Relaxed structures: Im-3m V(111) on P63/mmc MoS2(0001)

4 cells of V(111) on 7 of MoS2(0001), with [01-1] along [5-4-10]; the film is strained by −0.3% and −0.3% in the plane and +0.5% along its normal. The learned potential PET-MAD placed the film on the substrate, for up to three pairs of terminations. DFT then relaxed up to 6 Å on each side of the interface, with the rest of the substrate held and the rest of the film rigid, and the same atoms of each slab alone.

The interface (Mo28S56V56), relaxed in r2SCAN+rVV10:
140
Lattice="-1.5874 8.2483 0 -6.3495 -5.4989 0 0 0 48" pbc="T T F"
S -6.351 -1.832 7.122
S -3.176 -1.832 7.122
S -4.763 0.918 7.122
S -1.589 0.918 7.122
S -6.351 3.667 7.122
S -3.176 3.667 7.122
S -1.589 6.417 7.122
Mo -6.352 -3.666 8.677
Mo -4.764 -0.916 8.677
Mo -1.59 -0.916 8.677
Mo -6.352 1.833 8.677
Mo -3.177 1.833 8.677
Mo -4.764 4.583 8.677
Mo -1.59 4.583 8.677
S -6.352 -1.831 10.233
S -3.177 -1.831 10.233
S -4.764 0.918 10.233
S -1.589 0.918 10.233
S -6.352 3.668 10.233
S -3.177 3.668 10.233
S -1.589 6.417 10.233
S -6.349 -3.666 13.283
S -4.762 -0.916 13.283
S -1.587 -0.916 13.283
S -6.349 1.833 13.283
S -3.175 1.833 13.283
S -4.762 4.582 13.283
S -1.587 4.582 13.283
Mo -6.349 -1.833 14.838
Mo -3.175 -1.833 14.838
Mo -4.762 0.916 14.838
Mo -1.587 0.916 14.838
Mo -6.349 3.666 14.838
Mo -3.175 3.666 14.838
Mo -1.587 6.415 14.838
S -6.349 -3.666 16.394
S -4.762 -0.916 16.394
S -1.587 -0.916 16.394
S -6.349 1.833 16.394
S -3.175 1.833 16.394
S -4.762 4.582 16.394
S -1.587 4.582 16.394
S -6.349 -1.833 19.484
S -3.175 -1.833 19.484
S -4.762 0.916 19.484
S -1.587 0.916 19.484
S -6.349 3.666 19.484
S -3.175 3.666 19.484
S -1.587 6.415 19.484
Mo -6.349 -3.666 21.039
Mo -4.762 -0.916 21.039
Mo -1.587 -0.916 21.039
Mo -6.349 1.833 21.039
Mo -3.175 1.833 21.039
Mo -4.762 4.582 21.039
Mo -1.587 4.582 21.039
S -6.349 -1.833 22.595
S -3.175 -1.833 22.595
S -4.762 0.916 22.595
S -1.587 0.916 22.595
S -6.349 3.666 22.595
S -3.175 3.666 22.595
S -1.587 6.415 22.595
S -6.457 -3.64 25.682
S -4.834 -0.976 25.705
S -1.492 -0.924 25.718
S -6.31 1.744 25.679
S -3.203 1.932 25.723
S -4.689 4.677 25.677
S -1.59 4.597 25.891
Mo -6.341 3.675 27.083
Mo -3.165 -1.618 27.194
Mo -4.609 0.805 27.2
Mo -1.77 0.841 27.212
Mo -6.341 -1.898 27.35
Mo -3.249 3.709 27.361
Mo -1.513 6.481 27.359
S -6.397 -3.963 28.682
S -6.008 1.971 28.718
S -5.008 4.819 28.686
S -1.593 4.609 29.023
S -1.431 -1.088 29.337
S -5.04 -0.916 29.388
S -3.016 2.094 29.431
V -3.187 0.011 29.957
V -6.396 -2.446 30.308
V -7.38 1.246 30.315
V -3.733 4.032 30.322
V -3.93 -2.4 30.918
V -0.737 0.602 30.915
V -4.886 1.862 30.933
V -1.602 4.615 31.309
V -5.515 -0.38 31.828
V -3.258 6.464 31.794
V -2.36 2.233 31.852
V -6.351 3.688 31.878
V -3.184 0.005 32.615
V -6.295 -2.718 32.728
V -7.183 1.447 32.724
V -3.998 4.084 32.734
V -3.959 -2.271 33.517
V -0.815 0.473 33.513
V -4.762 1.821 33.526
V -1.602 4.597 33.734
V -5.535 -0.415 34.437
V -2.376 2.265 34.447
V -6.362 3.678 34.406
V -3.228 6.42 34.424
V -6.347 -2.782 35.283
V -3.192 -0.018 35.284
V -7.176 1.389 35.271
V -4.013 4.092 35.277
V -4.005 -2.343 36.109
V -0.831 0.407 36.109
V -4.799 1.781 36.109
V -1.624 4.531 36.109
V -5.591 -0.51 36.954
V -2.416 2.239 36.954
V -6.384 3.614 36.954
V -3.21 6.363 36.954
V -6.382 -2.801 37.826
V -3.208 -0.052 37.826
V -7.176 1.323 37.826
V -4.001 4.073 37.826
V -4 -2.342 38.707
V -0.826 0.407 38.707
V -4.794 1.782 38.707
V -1.619 4.531 38.707
V -5.583 -0.51 39.647
V -2.408 2.24 39.647
V -6.377 3.614 39.647
V -3.202 6.364 39.647
V -6.374 -2.799 40.233
V -3.2 -0.05 40.233
V -7.168 1.325 40.233
V -3.993 4.074 40.233
V -3.995 -2.341 41.022
V -0.82 0.409 41.022
V -4.788 1.783 41.022
V -1.614 4.533 41.022

The strained slab of Im-3m V(111) alone (V56), relaxed in r2SCAN+rVV10:
56
Lattice="-1.5874 8.2483 0 -6.3495 -5.4989 0 0 0 24" pbc="T T F"
V -6.31 -2.674 6.723
V -3.133 0.075 6.724
V -7.1 1.451 6.724
V -3.926 4.201 6.724
V -3.927 -2.213 7.457
V -0.752 0.536 7.456
V -4.72 1.911 7.457
V -1.546 4.661 7.457
V -5.51 -0.367 8.106
V -2.335 2.382 8.106
V -6.304 3.757 8.106
V -3.128 6.506 8.106
V -6.308 -2.67 9.034
V -3.133 0.08 9.034
V -7.101 1.455 9.034
V -3.926 4.204 9.034
V -3.928 -2.213 9.874
V -0.753 0.536 9.874
V -4.722 1.911 9.874
V -1.547 4.66 9.874
V -5.521 -0.395 10.736
V -2.347 2.354 10.736
V -6.315 3.729 10.736
V -3.14 6.479 10.736
V -6.328 -2.721 11.623
V -3.153 0.028 11.623
V -7.121 1.403 11.623
V -3.947 4.152 11.623
V -3.952 -2.275 12.425
V -0.777 0.475 12.425
V -4.746 1.849 12.425
V -1.571 4.599 12.425
V -5.537 -0.442 13.27
V -2.362 2.307 13.27
V -6.331 3.682 13.27
V -3.156 6.431 13.27
V -6.329 -2.733 14.142
V -3.154 0.016 14.142
V -7.123 1.391 14.142
V -3.948 4.141 14.142
V -3.947 -2.274 15.023
V -0.772 0.475 15.023
V -4.74 1.85 15.023
V -1.566 4.599 15.023
V -5.529 -0.442 15.963
V -2.355 2.308 15.963
V -6.323 3.682 15.963
V -3.148 6.432 15.963
V -6.321 -2.731 16.549
V -3.146 0.018 16.549
V -7.114 1.393 16.549
V -3.94 4.142 16.549
V -3.941 -2.273 17.338
V -0.767 0.477 17.338
V -4.735 1.851 17.338
V -1.56 4.601 17.338
